Relaxed structures from a DFT study of C at the coincidence interface of Rh(111) with Ti-terminated TiN(111)

They can include metastable forms and reference structures, such as a clean host or a free molecule. Learned potentials proposed many of the starting structures, and made any amorphous part.

A periodic cell (CN39Rh96Ti52), relaxed in r2SCAN with the first 42 atoms held:
188
Lattice="10.7495 0 0 -5.3747 9.3093 0 5.3747 -3.1031 22.6404" pbc="T T T"
N -0.007 6.211 18.443
N 8.236 -2.382 18.465
N 11.131 -1.672 18.489
N 14.062 -0.972 18.465
N 6.213 -0.243 18.474
N 9.096 0.505 18.489
N 11.999 1.18 18.489
N 4.157 1.887 18.52
N 7.029 2.67 18.52
N 9.928 3.368 18.465
N 2.043 4.051 18.474
N 4.915 4.766 18.52
N 7.847 5.515 18.474
Ti 10.742 0.004 19.644
Ti 12.8 -2.107 19.669
Ti 4.987 -1.451 19.657
Ti 7.885 -0.723 19.669
Ti 2.906 0.68 19.663
Ti 5.868 1.402 19.665
Ti 8.7 2.19 19.663
Ti 11.541 2.843 19.669
Ti 3.639 3.527 19.665
Ti 6.594 4.395 19.665
Ti 9.505 5.058 19.657
Ti 1.61 5.716 19.657
Ti 4.495 6.453 19.663
Rh 3.951 -0.752 21.787
Rh 6.628 -0.761 21.791
Rh 9.431 -0.79 21.755
Rh 12.085 -0.733 21.755
Rh 8.003 1.464 21.804
Rh 10.709 1.537 21.755
Rh 2.626 1.647 21.804
Rh 9.418 3.81 21.787
Rh 1.387 3.95 21.791
Rh 8.087 6.134 21.791
Rh -0.007 6.211 21.763
Rh 5.473 6.212 21.804
Rh 2.733 6.264 21.787
Rh 5.28 1.582 21.918
Rh 6.732 3.795 21.918
Rh 4.089 3.946 21.918
Rh -0.1 1.529 1.407
Rh 2.593 1.544 1.405
Rh 5.32 1.539 1.397
Rh 7.994 1.52 1.388
Rh 1.235 3.842 1.433
Rh 3.952 3.848 1.401
Rh -1.456 3.864 1.426
Rh 6.638 3.885 1.392
Rh -2.758 6.241 1.429
Rh 2.643 6.155 1.444
Rh 5.316 6.206 1.404
Rh -4.107 8.547 1.417
Rh 1.31 8.496 1.431
Rh 3.978 8.501 1.413
Rh -1.404 8.559 1.439
Rh -0.067 6.193 1.476
Rh 1.218 0.768 3.595
Rh 3.922 0.772 3.595
Rh 6.61 0.751 3.59
Rh 9.278 0.751 3.585
Rh -0.132 3.074 3.601
Rh 2.571 3.082 3.608
Rh 5.264 3.08 3.593
Rh 7.937 3.071 3.584
Rh -1.464 5.404 3.606
Rh 1.234 5.393 3.624
Rh 3.928 5.396 3.609
Rh 6.605 5.407 3.593
Rh -0.103 7.741 3.614
Rh 2.583 7.721 3.614
Rh 5.26 7.737 3.597
Rh -2.8 7.754 3.597
Rh 2.531 -0.014 5.751
Rh 5.245 -0.019 5.77
Rh 7.914 -0.031 5.793
Rh 10.571 -0.02 5.765
Rh 1.186 2.293 5.796
Rh 3.894 2.3 5.79
Rh 6.58 2.301 5.781
Rh 9.248 2.292 5.791
Rh -0.156 4.605 5.783
Rh 2.538 4.607 5.8
Rh 5.222 4.623 5.789
Rh 7.902 4.613 5.766
Rh -1.498 6.95 5.754
Rh 1.195 6.939 5.792
Rh 3.872 6.947 5.795
Rh 6.549 6.96 5.754
Rh 3.855 -0.794 7.868
Rh 11.872 -0.757 7.896
Rh -0.209 6.144 7.939
Rh 7.849 6.164 7.884
Rh 6.539 -0.84 7.976
Rh 9.206 -0.837 8.002
Rh 2.518 1.529 7.969
Rh 5.223 1.522 7.975
Rh 7.869 1.508 8.001
Rh 10.547 1.518 7.999
Rh 1.15 3.82 7.987
Rh 3.854 3.835 7.991
Rh 9.184 3.837 7.973
Rh 6.514 3.852 7.978
Rh 2.491 6.124 7.982
Rh 5.166 6.166 7.973
Rh 7.705 7.692 9.943
Rh 3.845 0.78 10.121
Rh -0.24 7.662 10.092
Rh 1.008 5.325 10.21
Rh 9.081 5.398 10.168
Rh 6.554 0.659 10.27
Rh 9.178 0.693 10.32
Rh 11.844 0.773 10.302
Rh 2.441 3.022 10.287
Rh 10.43 3.045 10.283
Rh 5.175 3.071 10.295
Rh 7.798 3.055 10.272
Rh 3.736 5.334 10.281
Rh 6.431 5.429 10.251
Rh 2.447 7.631 10.263
Rh 5.134 7.737 10.28
C 3.603 -0.882 11.133
Ti 7.91 -0.657 12.421
Ti 10.786 0.02 12.405
Ti 5.815 1.488 12.399
Ti 8.74 2.151 12.408
Ti 0.89 2.879 12.397
Ti 3.774 3.608 12.408
Ti 6.663 4.276 12.402
Ti 9.619 4.975 12.399
Ti 1.781 5.781 12.4
Ti 4.626 6.462 12.378
Ti 7.522 7.141 12.378
Ti 2.898 0.738 12.451
Ti 5.03 -1.381 12.552
N 9.544 -1.178 13.579
N 12.444 -0.499 13.566
N 4.579 0.274 13.614
N 7.472 1.001 13.592
N 10.388 1.685 13.575
N 2.53 2.404 13.607
N 5.412 3.129 13.616
N 8.331 3.836 13.571
N 0.503 4.553 13.579
N 3.367 5.267 13.607
N 6.246 5.971 13.58
N -1.592 6.683 13.57
N 1.321 7.423 13.601
Ti 11.192 -1.668 14.776
Ti 3.329 -0.947 14.824
Ti 6.252 -0.2 14.81
Ti 9.132 0.503 14.801
Ti 12.019 1.198 14.791
Ti 4.174 1.929 14.802
Ti 7.068 2.658 14.793
Ti 9.967 3.351 14.791
Ti 2.112 4.058 14.786
Ti 4.998 4.789 14.785
Ti 7.898 5.499 14.765
Ti 0.054 6.21 14.785
Ti 2.931 6.939 14.786
N 12.828 -2.149 16.028
N 4.985 -1.423 16.033
N 7.879 -0.696 16.038
N 10.769 0.006 16.032
N 2.916 0.722 16.044
N 8.707 2.168 16.037
N 11.605 2.871 16.033
N 3.747 3.591 16.05
N 6.635 4.312 16.044
N 9.532 5.021 16.022
N 1.681 5.737 16.032
N 4.569 6.455 16.039
N 5.812 1.454 16.051
Ti 6.617 -1.895 17.283
Ti 9.508 -1.179 17.27
Ti 12.404 -0.483 17.27
Ti 4.561 0.238 17.296
Ti 7.46 0.977 17.289
Ti 10.351 1.684 17.272
Ti 2.487 2.375 17.287
Ti 5.379 3.11 17.318
Ti 8.275 3.84 17.288
Ti 0.427 4.544 17.282
Ti 3.304 5.254 17.292
Ti 6.198 5.98 17.28
Ti 9.098 6.681 17.282

A periodic cell (CN39Rh96Ti52), relaxed in r2SCAN with the first 42 atoms held:
188
Lattice="10.7495 0 0 -5.3747 9.3093 0 5.3747 -3.1031 22.6404" pbc="T T T"
N -0.007 6.211 18.443
N 8.236 -2.382 18.465
N 11.131 -1.672 18.489
N 14.062 -0.972 18.465
N 6.213 -0.243 18.474
N 9.096 0.505 18.489
N 11.999 1.18 18.489
N 4.157 1.887 18.52
N 7.029 2.67 18.52
N 9.928 3.368 18.465
N 2.043 4.051 18.474
N 4.915 4.766 18.52
N 7.847 5.515 18.474
Ti 10.742 0.004 19.644
Ti 12.8 -2.107 19.669
Ti 4.987 -1.451 19.657
Ti 7.885 -0.723 19.669
Ti 2.906 0.68 19.663
Ti 5.868 1.402 19.665
Ti 8.7 2.19 19.663
Ti 11.541 2.843 19.669
Ti 3.639 3.527 19.665
Ti 6.594 4.395 19.665
Ti 9.505 5.058 19.657
Ti 1.61 5.716 19.657
Ti 4.495 6.453 19.663
Rh 3.951 -0.752 21.787
Rh 6.628 -0.761 21.791
Rh 9.431 -0.79 21.755
Rh 12.085 -0.733 21.755
Rh 8.003 1.464 21.804
Rh 10.709 1.537 21.755
Rh 2.626 1.647 21.804
Rh 9.418 3.81 21.787
Rh 1.387 3.95 21.791
Rh 8.087 6.134 21.791
Rh -0.007 6.211 21.763
Rh 5.473 6.212 21.804
Rh 2.733 6.264 21.787
Rh 5.28 1.582 21.918
Rh 6.732 3.795 21.918
Rh 4.089 3.946 21.918
Rh -0.051 1.521 1.413
Rh 2.64 1.538 1.402
Rh 5.367 1.534 1.401
Rh 8.042 1.514 1.4
Rh 1.278 3.836 1.433
Rh 3.995 3.843 1.402
Rh -1.411 3.855 1.434
Rh 6.685 3.877 1.398
Rh -2.713 6.233 1.427
Rh 2.686 6.152 1.443
Rh 5.361 6.201 1.403
Rh -4.056 8.54 1.413
Rh 1.357 8.493 1.434
Rh 4.026 8.497 1.415
Rh -1.356 8.554 1.436
Rh -0.025 6.188 1.474
Rh 1.294 0.749 3.593
Rh 6.683 0.742 3.603
Rh 9.358 0.735 3.602
Rh 3.998 0.758 3.596
Rh -0.058 3.06 3.607
Rh 2.647 3.068 3.6
Rh 5.338 3.07 3.598
Rh 8.008 3.063 3.603
Rh -1.394 5.395 3.607
Rh 1.307 5.386 3.616
Rh 4.003 5.388 3.608
Rh 6.678 5.397 3.595
Rh -2.729 7.739 3.592
Rh -0.029 7.734 3.612
Rh 2.662 7.714 3.614
Rh 5.338 7.725 3.6
Rh -1.416 6.948 5.75
Rh 2.636 -0.061 5.756
Rh 5.339 -0.039 5.784
Rh 8.023 -0.041 5.799
Rh 10.694 -0.049 5.798
Rh 1.289 2.258 5.779
Rh 3.988 2.271 5.785
Rh 6.675 2.288 5.799
Rh 9.35 2.278 5.797
Rh -0.065 4.596 5.773
Rh 2.634 4.589 5.78
Rh 5.319 4.611 5.793
Rh 7.995 4.616 5.785
Rh 1.293 6.934 5.78
Rh 3.978 6.931 5.802
Rh 6.652 6.943 5.776
Rh 4.008 -0.821 7.944
Rh 2.645 1.458 7.927
Rh 1.268 3.774 7.93
Rh -0.091 6.14 7.896
Rh 2.612 6.114 7.943
Rh 7.964 6.181 7.946
Rh 9.35 -0.853 8.005
Rh 6.688 -0.834 7.966
Rh 12.04 -0.825 7.986
Rh 5.336 1.503 7.983
Rh 7.994 1.508 8.007
Rh 10.677 1.488 7.999
Rh 3.973 3.792 7.96
Rh 6.633 3.839 7.99
Rh 9.308 3.832 7.968
Rh 5.287 6.134 8.003
Rh 1.121 5.346 10.072
Rh -1.468 5.422 10.107
Rh -0.011 7.642 10.116
Rh 2.634 2.789 10.15
Rh -2.702 7.765 10.22
Rh 4.098 0.649 10.264
Rh 1.234 0.676 10.27
Rh 6.725 0.665 10.272
Rh 9.335 0.661 10.31
Rh 5.34 3.02 10.304
Rh 10.551 2.998 10.263
Rh 7.959 3.094 10.27
Rh 3.901 5.299 10.274
Rh 6.614 5.431 10.262
Rh 2.649 7.631 10.257
Rh 5.326 7.697 10.293
C 2.332 4.343 11.17
Ti 4.904 -1.355 12.398
Ti 7.857 -0.653 12.409
Ti 10.755 0.035 12.413
Ti 2.863 0.756 12.377
Ti 5.768 1.474 12.407
Ti 8.716 2.141 12.399
Ti 0.909 2.932 12.368
Ti 6.618 4.266 12.41
Ti 9.543 4.971 12.399
Ti 4.598 6.499 12.408
Ti 7.415 7.141 12.392
Ti 3.77 3.625 12.478
Ti 1.747 5.824 12.477
N -1.653 6.683 13.529
N 6.591 -1.831 13.573
N 9.508 -1.156 13.576
N 12.405 -0.477 13.56
N 4.534 0.278 13.592
N 7.443 1.003 13.594
N 10.38 1.712 13.563
N 2.51 2.415 13.601
N 5.4 3.123 13.64
N 8.29 3.826 13.577
N 0.462 4.58 13.563
N 3.34 5.295 13.639
N 6.199 5.963 13.599
Ti 11.161 -1.654 14.793
Ti 3.299 -0.942 14.767
Ti 6.204 -0.203 14.786
Ti 9.108 0.511 14.794
Ti 12.008 1.208 14.784
Ti 4.15 1.921 14.796
Ti 7.045 2.655 14.794
Ti 9.942 3.358 14.781
Ti 2.078 4.081 14.821
Ti 4.974 4.794 14.816
Ti 7.862 5.504 14.769
Ti -0.003 6.244 14.762
Ti 2.9 6.976 14.806
N 12.813 -2.141 16.024
N 4.957 -1.414 16.018
N 7.853 -0.683 16.033
N 10.754 0.018 16.029
N 2.899 0.721 16.034
N 8.696 2.173 16.036
N 11.588 2.875 16.031
N 9.515 5.028 16.014
N 1.652 5.753 16.028
N 4.542 6.463 16.041
N 5.794 1.455 16.053
N 3.727 3.59 16.057
N 6.619 4.313 16.05
Ti 6.605 -1.896 17.279
Ti 9.499 -1.174 17.27
Ti 12.399 -0.48 17.266
Ti 4.55 0.239 17.288
Ti 7.452 0.975 17.286
Ti 10.348 1.689 17.266
Ti 2.481 2.38 17.289
Ti 5.371 3.111 17.32
Ti 8.269 3.841 17.287
Ti 0.416 4.548 17.28
Ti 3.295 5.258 17.297
Ti 6.188 5.983 17.288
Ti 9.087 6.685 17.274

A periodic cell (CN39Rh95Ti52), relaxed in r2SCAN with the first 42 atoms held:
187
Lattice="10.7495 0 0 -5.3747 9.3093 0 5.3747 -3.1031 22.6404" pbc="T T T"
N -0.007 6.211 18.443
N 8.236 -2.382 18.465
N 11.131 -1.672 18.489
N 14.062 -0.972 18.465
N 6.213 -0.243 18.474
N 9.096 0.505 18.489
N 11.999 1.18 18.489
N 4.157 1.887 18.52
N 7.029 2.67 18.52
N 9.928 3.368 18.465
N 2.043 4.051 18.474
N 4.915 4.766 18.52
N 7.847 5.515 18.474
Ti 10.742 0.004 19.644
Ti 12.8 -2.107 19.669
Ti 4.987 -1.451 19.657
Ti 7.885 -0.723 19.669
Ti 2.906 0.68 19.663
Ti 5.868 1.402 19.665
Ti 8.7 2.19 19.663
Ti 11.541 2.843 19.669
Ti 3.639 3.527 19.665
Ti 6.594 4.395 19.665
Ti 9.505 5.058 19.657
Ti 1.61 5.716 19.657
Ti 4.495 6.453 19.663
Rh 3.951 -0.752 21.787
Rh 6.628 -0.761 21.791
Rh 9.431 -0.79 21.755
Rh 12.085 -0.733 21.755
Rh 8.003 1.464 21.804
Rh 10.709 1.537 21.755
Rh 2.626 1.647 21.804
Rh 9.418 3.81 21.787
Rh 1.387 3.95 21.791
Rh 8.087 6.134 21.791
Rh -0.007 6.211 21.763
Rh 5.473 6.212 21.804
Rh 2.733 6.264 21.787
Rh 5.28 1.582 21.918
Rh 6.732 3.795 21.918
Rh 4.089 3.946 21.918
Rh -0.035 1.54 1.423
Rh 8.058 1.531 1.408
Rh 2.661 1.556 1.409
Rh 5.385 1.551 1.407
Rh -1.398 3.872 1.442
Rh 1.294 3.853 1.433
Rh 4.014 3.86 1.404
Rh 6.701 3.893 1.405
Rh -2.697 6.248 1.436
Rh 2.705 6.172 1.441
Rh 5.381 6.217 1.408
Rh 1.373 8.512 1.439
Rh 4.041 8.516 1.424
Rh -4.031 8.555 1.43
Rh -1.335 8.574 1.444
Rh -0.012 6.207 1.478
Rh 1.325 0.775 3.609
Rh 4.027 0.785 3.613
Rh 6.71 0.767 3.615
Rh 9.386 0.765 3.608
Rh -0.026 3.086 3.613
Rh 2.667 3.089 3.605
Rh 5.364 3.098 3.607
Rh 8.037 3.094 3.615
Rh -1.365 5.435 3.625
Rh 1.332 5.416 3.592
Rh 4.033 5.424 3.61
Rh 6.708 5.429 3.609
Rh 2.698 7.739 3.615
Rh -2.696 7.774 3.618
Rh -0.006 7.755 3.631
Rh 5.375 7.757 3.609
Rh 2.676 -0.012 5.805
Rh 5.366 0.003 5.81
Rh 8.062 -0.01 5.809
Rh 10.734 -0.009 5.814
Rh 1.322 2.272 5.8
Rh 4.019 2.305 5.816
Rh 6.708 2.327 5.805
Rh 9.391 2.319 5.808
Rh -0.091 4.636 5.8
Rh 2.723 4.603 5.759
Rh 5.358 4.653 5.814
Rh 8.023 4.665 5.809
Rh -1.382 6.992 5.817
Rh 1.308 7.027 5.809
Rh 4.046 6.992 5.8
Rh 6.7 6.988 5.804
C 1.319 5.396 6.934
Rh 4.061 -0.778 7.967
Rh 9.398 -0.805 8.015
Rh 12.095 -0.772 8.014
Rh 6.741 -0.726 7.995
Rh 2.712 1.517 8.008
Rh 10.715 1.537 8.013
Rh 5.389 1.551 8.013
Rh 8.044 1.562 8.019
Rh 4.05 3.82 8.026
Rh 6.682 3.887 8.011
Rh 9.317 3.86 7.985
Rh 5.363 6.179 8.012
Rh 8.029 6.223 7.971
Rh 1.302 3.774 8.055
Rh 2.708 6.197 8.059
Rh -1.311 5.5 10.027
Rh 0.047 7.646 10.036
Rh 1.232 5.39 10.163
Rh -2.631 7.808 10.241
Rh 4.111 0.735 10.279
Rh 6.776 0.739 10.303
Rh 9.396 0.725 10.314
Rh 1.307 0.775 10.296
Rh 2.65 3.024 10.292
Rh -0.115 3.098 10.266
Rh 5.368 3.089 10.311
Rh 8.017 3.16 10.28
Rh 3.983 5.355 10.285
Rh 6.706 5.489 10.293
Rh 2.704 7.669 10.284
Rh 5.397 7.763 10.306
Ti 4.884 -1.361 12.342
Ti 9.499 4.932 12.345
Ti 7.842 -0.667 12.418
Ti 10.742 0.007 12.416
Ti 2.852 0.743 12.386
Ti 5.753 1.466 12.413
Ti 8.686 2.119 12.397
Ti 0.861 2.871 12.402
Ti 3.751 3.605 12.423
Ti 6.603 4.265 12.409
Ti 1.733 5.781 12.39
Ti 4.572 6.476 12.398
Ti 7.408 7.142 12.399
N 0.433 4.557 13.527
N -1.66 6.666 13.507
N 1.208 7.433 13.525
N 9.492 -1.169 13.578
N 12.392 -0.488 13.569
N 4.526 0.255 13.581
N 7.426 0.987 13.603
N 10.355 1.685 13.573
N 2.498 2.396 13.602
N 5.369 3.111 13.629
N 8.267 3.812 13.578
N 3.321 5.269 13.596
N 6.185 5.955 13.597
Ti -0.012 6.219 14.717
Ti 11.147 -1.669 14.795
Ti 3.297 -0.959 14.762
Ti 6.188 -0.226 14.774
Ti 9.093 0.5 14.798
Ti 11.996 1.194 14.793
Ti 4.133 1.909 14.79
Ti 7.026 2.644 14.791
Ti 9.928 3.353 14.771
Ti 2.067 4.07 14.776
Ti 4.947 4.78 14.794
Ti 7.852 5.491 14.767
Ti 2.884 6.942 14.778
N 12.807 -2.15 16.022
N 4.952 -1.43 16.008
N 7.843 -0.699 16.027
N 10.745 0.007 16.032
N 2.893 0.71 16.034
N 5.785 1.441 16.047
N 8.684 2.166 16.036
N 11.579 2.871 16.024
N 3.714 3.584 16.047
N 6.609 4.307 16.046
N 9.507 5.022 16.007
N 1.642 5.74 16.011
N 4.53 6.453 16.038
Ti 6.601 -1.899 17.271
Ti 9.492 -1.181 17.268
Ti 12.397 -0.486 17.267
Ti 4.547 0.237 17.286
Ti 7.445 0.97 17.286
Ti 10.341 1.684 17.268
Ti 2.477 2.38 17.286
Ti 5.369 3.108 17.317
Ti 8.265 3.835 17.286
Ti 0.415 4.546 17.27
Ti 3.292 5.255 17.289
Ti 6.184 5.976 17.285
Ti 9.088 6.681 17.268

A slab (CN39Rh96Ti52, net moment 8.3 μB), relaxed in r2SCAN with the first 42 atoms held:
188
Lattice="10.7495 0 0 -5.3747 9.3093 0 0 0 33.36" pbc="T T F"
N -0.822 3.368 12.535
N 2.042 4.051 12.544
N -2.903 5.515 12.544
N -0.008 6.21 12.513
N 2.861 6.926 12.535
N -2.062 8.337 12.535
N 0.837 9.066 12.544
N 9.095 0.505 12.559
N 1.25 1.18 12.559
N 4.157 1.887 12.59
N 7.029 2.67 12.59
N 4.915 4.766 12.59
N 5.756 7.637 12.559
Ti 10.742 0.004 13.714
Ti 2.906 0.68 13.732
Ti 5.868 1.401 13.734
Ti 8.7 2.19 13.732
Ti 0.792 2.842 13.739
Ti 3.639 3.526 13.734
Ti 6.594 4.394 13.734
Ti -1.244 5.057 13.727
Ti 1.609 5.716 13.727
Ti 4.495 6.453 13.732
Ti -3.324 7.202 13.739
Ti -0.388 7.858 13.727
Ti 2.509 8.586 13.739
Rh -0.04 1.537 15.825
Rh -0.008 6.21 15.833
Rh 4.056 8.519 15.825
Rh -4.039 8.576 15.825
Rh 8.003 1.464 15.874
Rh 2.625 1.646 15.874
Rh -1.332 3.81 15.857
Rh 1.386 3.95 15.861
Rh -2.662 6.133 15.861
Rh 5.472 6.212 15.874
Rh 2.733 6.264 15.857
Rh 1.253 8.548 15.861
Rh -1.425 8.557 15.857
Rh 5.28 1.582 15.988
Rh 6.731 3.795 15.988
Rh 4.089 3.945 15.988
C -0.008 6.21 5.309
Ti -1.191 5.071 6.412
Ti 1.569 5.756 6.413
Ti -0.404 7.804 6.413
Ti 10.74 0.004 6.503
Ti 2.888 0.708 6.513
Ti 5.778 1.418 6.515
Ti 8.683 2.16 6.513
Ti 0.819 2.864 6.509
Ti 3.697 3.595 6.515
Ti 6.623 4.309 6.515
Ti 4.527 6.453 6.513
Ti -3.321 7.166 6.51
Ti 2.475 8.601 6.509
N 4.534 0.256 7.628
N 7.435 0.959 7.63
N -0.419 1.676 7.633
N 2.472 2.389 7.63
N 5.367 3.107 7.625
N 8.252 3.812 7.628
N 0.405 4.542 7.634
N 3.313 5.253 7.628
N 6.192 5.973 7.63
N -1.66 6.686 7.634
N 1.23 7.403 7.634
N 4.124 8.122 7.633
N -3.73 8.833 7.633
Ti 9.086 0.487 8.845
Ti 1.238 1.196 8.845
Ti -0.851 3.347 8.841
Ti 2.07 4.065 8.841
Ti -2.905 5.484 8.841
Ti 2.893 6.912 8.841
Ti 5.776 7.639 8.845
Ti -2.067 8.373 8.841
Ti 0.811 9.083 8.841
Ti 4.122 1.932 8.854
Ti 7.007 2.617 8.854
Ti 4.971 4.773 8.854
Ti -0.008 6.21 8.858
N 10.741 0.004 10.098
N 2.889 0.716 10.098
N 5.78 1.438 10.107
N 8.676 2.157 10.098
N 0.823 2.871 10.089
N 3.714 3.584 10.107
N 6.605 4.3 10.107
N -1.25 5.016 10.089
N 1.647 5.733 10.089
N 4.534 6.449 10.098
N -3.316 7.16 10.089
N -0.422 7.883 10.089
N 2.468 8.6 10.089
Ti -0.41 1.681 11.343
Ti 0.412 4.539 11.347
Ti -1.665 6.682 11.347
Ti 1.229 7.41 11.347
Ti 4.116 8.127 11.343
Ti -3.729 8.823 11.343
Ti 4.552 0.236 11.353
Ti 7.449 0.969 11.36
Ti 2.474 2.373 11.36
Ti 5.367 3.107 11.387
Ti 8.261 3.838 11.353
Ti 3.287 5.248 11.353
Ti 6.177 5.979 11.36
Rh 1.329 0.796 18.114
Rh 6.672 0.759 18.148
Rh 9.39 0.765 18.115
Rh 0.009 3.123 18.119
Rh 2.682 3.153 18.148
Rh -1.328 5.418 18.137
Rh 6.751 5.411 18.149
Rh 1.34 5.462 18.137
Rh -2.689 7.741 18.12
Rh -0.032 7.752 18.137
Rh 2.66 7.769 18.119
Rh 5.386 7.762 18.115
Rh 3.984 0.775 18.155
Rh 5.368 3.108 18.191
Rh 8.081 3.075 18.154
Rh 4.04 5.473 18.155
Rh 2.666 0 20.321
Rh 5.35 0.003 20.332
Rh 8.053 0.007 20.318
Rh 10.743 0.005 20.31
Rh -1.338 2.321 20.321
Rh 1.341 2.333 20.318
Rh 4.016 2.336 20.341
Rh 6.713 2.322 20.34
Rh 8.067 4.644 20.332
Rh 0.005 4.656 20.323
Rh 2.689 4.676 20.331
Rh 5.376 4.664 20.341
Rh -1.357 6.979 20.323
Rh 1.335 6.997 20.323
Rh 4.028 7.002 20.32
Rh 6.712 6.983 20.319
Rh -0.002 1.554 22.526
Rh 2.679 1.553 22.529
Rh 5.369 1.554 22.532
Rh 8.063 1.553 22.529
Rh -1.343 3.881 22.524
Rh 1.34 3.884 22.523
Rh 4.026 3.886 22.532
Rh 6.717 3.883 22.532
Rh -2.691 6.21 22.524
Rh -0.004 6.211 22.52
Rh 2.683 6.215 22.524
Rh 5.371 6.216 22.529
Rh -4.038 8.537 22.526
Rh -1.352 8.536 22.525
Rh 1.339 8.538 22.523
Rh 4.028 8.541 22.526
Rh 1.337 0.779 24.71
Rh 4.023 0.779 24.706
Rh 6.712 0.78 24.706
Rh 9.401 0.78 24.71
Rh -0.004 3.107 24.706
Rh 2.68 3.108 24.706
Rh 5.369 3.108 24.708
Rh 8.058 3.106 24.706
Rh -1.349 5.434 24.703
Rh 1.338 5.437 24.703
Rh 4.025 5.437 24.706
Rh 6.713 5.436 24.706
Rh -2.695 7.761 24.706
Rh -0.008 7.762 24.703
Rh 2.68 7.764 24.706
Rh 5.368 7.764 24.71
Rh -0.002 0.005 26.864
Rh 2.686 0.003 26.862
Rh 5.372 0.004 26.859
Rh 8.059 0.006 26.862
Rh -1.344 2.333 26.862
Rh 1.344 2.332 26.862
Rh 4.03 2.331 26.861
Rh 6.717 2.332 26.861
Rh -2.689 4.659 26.859
Rh -0.001 4.659 26.858
Rh 2.685 4.66 26.859
Rh 5.372 4.659 26.861
Rh -1.346 6.985 26.858
Rh 1.341 6.987 26.858
Rh 4.028 6.987 26.862
Rh 6.715 6.985 26.862
